Relaxed point defects in Zn2CdMgS4 (I-4)

Each is one defect in a periodic cell, named by the atoms that it adds and removes. Nearby atoms may have rearranged, and its site needn't be the most stable one. Unless it was free, the lattice is the bulk crystal's, which may come from another functional.

P in place of one S atom (Cd6Mg6PS23Zn12, charge -1), loosely relaxed in r2SCAN:
48
Lattice="2.8 -8.4 -5.5275 2.8 8.4 -5.5275 8.4 -2.8 5.5275" pbc="T T T"
Zn 5.592 -2.781 -8.293
S 4.173 -4.054 -6.951
S 7.052 -1.543 -6.923
S 4.13 1.563 -6.93
Cd 5.603 0.023 -5.567
Zn 2.839 -8.332 -5.488
Zn 2.814 -2.8 -5.523
Zn 8.409 -2.802 -5.509
Cd 5.532 -5.67 -5.445
P 4.073 -7.063 -4.075
S 12.705 -4.168 -4.12
S 7.145 -4.149 -4.109
S 4.087 -1.423 -4.117
S 9.686 -1.424 -4.104
S 7.132 1.458 -4.123
S 4.062 4.175 -4.122
Zn 2.851 -5.627 -2.811
Zn 8.392 -5.591 -2.765
Mg 5.599 -2.807 -2.773
Mg 11.22 -2.786 -2.763
Zn 2.799 0.001 -2.755
Zn 8.395 0.014 -2.769
Mg 5.592 2.816 -2.785
Mg 11.18 2.815 -2.767
Mg 5.618 -8.393 -2.743
S 9.821 -9.927 -1.434
S 6.994 -6.863 -1.384
S 4.224 -4.28 -1.396
S 9.851 -4.314 -1.421
S 1.333 -1.264 -1.447
S 6.959 -1.266 -1.425
S 4.249 1.298 -1.449
S 9.822 1.29 -1.416
S 6.955 4.332 -1.432
Cd 8.452 -8.388 0.022
Zn 5.595 -5.573 -0.027
Cd 2.774 -2.75 -0.005
Cd 8.407 -2.792 -0.003
Zn 5.573 0.017 -0.02
Zn 11.176 0.007 0.01
Cd 8.376 2.804 0.013
S 9.923 -6.91 1.441
S 6.866 -4.23 1.408
S 4.34 -1.356 1.417
S 9.911 -1.345 1.436
S 6.859 1.347 1.421
Zn 5.598 -2.786 2.756
Mg 8.394 0.014 2.796

P in place of one S atom (Cd6Mg6PS23Zn12, charge +1), loosely relaxed in r2SCAN:
48
Lattice="2.8 -8.4 -5.5275 2.8 8.4 -5.5275 8.4 -2.8 5.5275" pbc="T T T"
Zn 5.609 -2.874 -8.24
Mg 8.464 -0.095 -8.136
S 4.953 1.267 -7.78
S 4.115 -4.085 -6.895
S 7.086 -1.681 -6.898
Cd 5.742 0.003 -5.612
Zn 8.426 -2.926 -5.483
Cd 5.564 5.65 -5.507
Cd 5.367 -5.553 -5.259
S 12.72 -4.418 -4.211
S 4.085 -1.269 -4.176
S 9.677 -1.462 -4.132
S 7.11 1.481 -4.109
S 4.11 4.111 -4.098
S 7.085 -4.15 -4.026
P 3.751 -7.302 -3.788
Zn 3.094 -5.091 -3.025
Mg 11.307 -2.871 -3.001
Mg 5.625 -2.62 -2.792
Zn 8.385 -0.02 -2.822
Zn 8.413 -5.554 -2.705
Zn 2.809 0.058 -2.709
Mg 5.523 2.709 -2.673
Zn 8.378 5.565 -2.74
S 9.879 -4.165 -1.485
S 9.916 1.201 -1.503
S 9.783 -9.976 -1.367
S 6.983 -6.849 -1.373
S 4.337 -4.145 -1.39
S 1.362 -1.256 -1.431
S 6.935 -1.141 -1.398
S 6.95 4.241 -1.424
S 4.066 1.346 -1.224
Zn 11.211 -5.426 -0.084
Cd 8.341 -2.756 -0.052
Cd 8.326 2.639 -0.08
Cd 8.422 -8.389 0.033
Zn 5.615 -5.57 0.002
Zn 11.134 5.51 0.004
Zn 5.521 0.033 0.063
Zn 10.858 0.285 0.317
S 9.927 -6.78 1.314
S 6.872 -4.21 1.41
S 4.317 -1.384 1.462
S 9.848 -1.357 1.468
S 6.823 1.348 1.479
Mg 8.404 -5.537 2.752
Mg 8.31 -0.017 2.854

P in place of one S atom (Cd6Mg6PS23Zn12, charge +3), loosely relaxed in r2SCAN:
48
Lattice="2.8 -8.4 -5.5275 2.8 8.4 -5.5275 8.4 -2.8 5.5275" pbc="T T T"
P 5.911 0.179 -9.236
Mg 8.338 -0.269 -8.138
Zn 5.691 -3.052 -8.029
S 4.844 1.18 -7.648
S 4.098 -4.211 -6.809
S 7.1 -1.782 -6.724
Cd 5.945 -5.374 -5.663
Zn 2.821 -2.725 -5.512
Cd 11.063 0.069 -5.531
Cd 5.758 -0.089 -5.448
Zn 8.53 -2.92 -5.328
S 4.051 -1.356 -4.126
S 7.205 1.427 -4.102
S 4.164 4.128 -4.054
S 9.758 -1.46 -4.031
S 12.986 -4.309 -3.902
S 7.142 -4.149 -3.927
Zn 8.291 5.579 -2.872
Mg 11.186 -2.933 -2.799
Zn 2.81 0.068 -2.769
Zn 8.393 -5.667 -2.694
Mg 5.573 -2.683 -2.74
Zn 8.432 -0.036 -2.742
Mg 5.688 2.732 -2.749
Zn 2.621 -5.043 -2.621
S 9.615 -9.78 -1.582
S 6.807 -6.898 -1.501
S 1.315 -1.159 -1.453
S 9.989 1.244 -1.461
S 9.844 -4.346 -1.407
S 4.219 -4.19 -1.36
S 6.97 -1.209 -1.402
S 4.263 1.265 -1.401
S 6.995 4.313 -1.39
Cd 8.393 2.688 -0.189
Cd 8.367 -2.8 -0.06
Zn 5.578 -5.595 -0.027
Cd 2.705 -2.663 0.03
Zn 5.634 0.025 0.042
Zn 10.918 0.304 0.355
S 9.826 -6.84 1.342
S 6.815 -4.201 1.357
S 9.882 -1.363 1.417
S 4.279 -1.3 1.392
S 6.912 1.444 1.394
Mg 8.352 -5.458 2.717
Mg 8.349 0.026 2.721
Zn 8.341 -2.451 5.101

P in place of one S atom (Cd6Mg6PS23Zn12, atomic moments summing to 0.5 μB), relaxed in r2SCAN:
48
Lattice="2.8 -8.4 -5.5275 2.8 8.4 -5.5275 8.4 -2.8 5.5275" pbc="T T T"
Zn 5.592 -2.805 -8.286
Zn 5.591 2.765 -8.228
S 7.047 -1.469 -7
S 4.193 -4.113 -6.913
S 4.116 1.521 -6.914
Zn 8.4 -2.768 -5.564
Cd 5.681 -5.679 -5.499
Zn 2.815 -2.826 -5.523
Cd 5.591 0 -5.529
Cd 5.564 5.622 -5.536
P 3.958 -6.989 -4.17
S 12.709 -4.186 -4.115
S 7.153 -4.129 -4.132
S 4.072 -1.451 -4.115
S 9.674 -1.437 -4.129
S 7.137 1.439 -4.124
S 4.052 4.162 -4.12
Mg 5.697 -8.367 -2.762
Zn 8.42 -5.571 -2.785
Mg 5.593 -2.816 -2.774
Mg 11.2 -2.8 -2.778
Zn 2.791 -0.016 -2.762
Zn 8.396 -0.006 -2.77
Mg 5.598 2.804 -2.803
Mg 11.184 2.784 -2.774
S 4.28 1.252 -1.465
S 9.8 -9.924 -1.449
S 6.988 -6.828 -1.415
S 4.225 -4.302 -1.396
S 9.867 -4.336 -1.417
S 1.33 -1.284 -1.447
S 6.977 -1.302 -1.438
S 9.823 1.272 -1.423
S 6.941 4.334 -1.448
Cd 8.416 -8.389 0.002
Zn 5.587 -5.581 -0.006
Cd 8.416 -2.815 -0.006
Zn 5.624 -0.017 -0.036
Zn 11.164 -0.002 0.012
Cd 8.373 2.799 -0.02
Zn 11.167 5.608 -0.023
S 9.939 -6.966 1.432
S 6.872 -4.246 1.408
S 4.337 -1.356 1.388
S 9.916 -1.364 1.433
S 6.865 1.348 1.41
Zn 5.589 -2.81 2.741
Mg 8.396 0 2.774

P in place of one S atom (Cd6Mg6PS23Zn12, charge +2, atomic moments summing to 0.5 μB), loosely relaxed in r2SCAN:
48
Lattice="2.8 -8.4 -5.5275 2.8 8.4 -5.5275 8.4 -2.8 5.5275" pbc="T T T"
P 6.368 1.019 -9.18
Zn 5.567 -2.875 -8.268
Mg 8.502 -0.046 -8.08
S 4.842 1.172 -7.701
S 4.093 -4.111 -6.906
S 7.063 -1.668 -6.941
Cd 5.816 -5.362 -5.682
Zn 8.436 -2.89 -5.506
Zn 13.852 -2.884 -5.518
Cd 5.749 -0.086 -5.512
Cd 11.204 0.002 -5.482
Cd 5.537 5.679 -5.454
S 12.674 -4.431 -4.217
S 9.668 -1.47 -4.133
S 4.059 -1.338 -4.141
S 7.153 1.428 -4.122
S 4.095 4.104 -4.083
S 7.123 -4.135 -4.01
Mg 11.202 -2.948 -2.994
Mg 5.591 -2.679 -2.765
Zn 8.392 -0.059 -2.788
Mg 5.59 2.693 -2.76
Zn 8.443 -5.6 -2.728
Zn 2.85 -5.073 -2.72
Zn 2.774 0.028 -2.724
Zn 8.333 5.555 -2.746
S 9.919 1.178 -1.498
S 9.741 -9.981 -1.374
S 7.005 -6.821 -1.356
S 9.864 -4.246 -1.444
S 1.341 -1.23 -1.384
S 6.944 -1.211 -1.398
S 6.921 4.234 -1.43
S 4.308 -4.175 -1.321
S 4.205 1.244 -1.342
Cd 8.309 2.612 -0.12
Zn 5.626 -5.589 0.034
Zn 11.21 -5.483 -0.038
Cd 8.344 -2.801 -0.038
Zn 5.58 -0.029 0.08
Zn 10.847 0.274 0.328
S 9.908 -6.825 1.368
S 6.852 -4.215 1.434
S 9.849 -1.384 1.464
S 4.288 -1.35 1.482
S 6.847 1.321 1.466
Mg 8.38 -5.521 2.787
Mg 8.302 -0.068 2.842
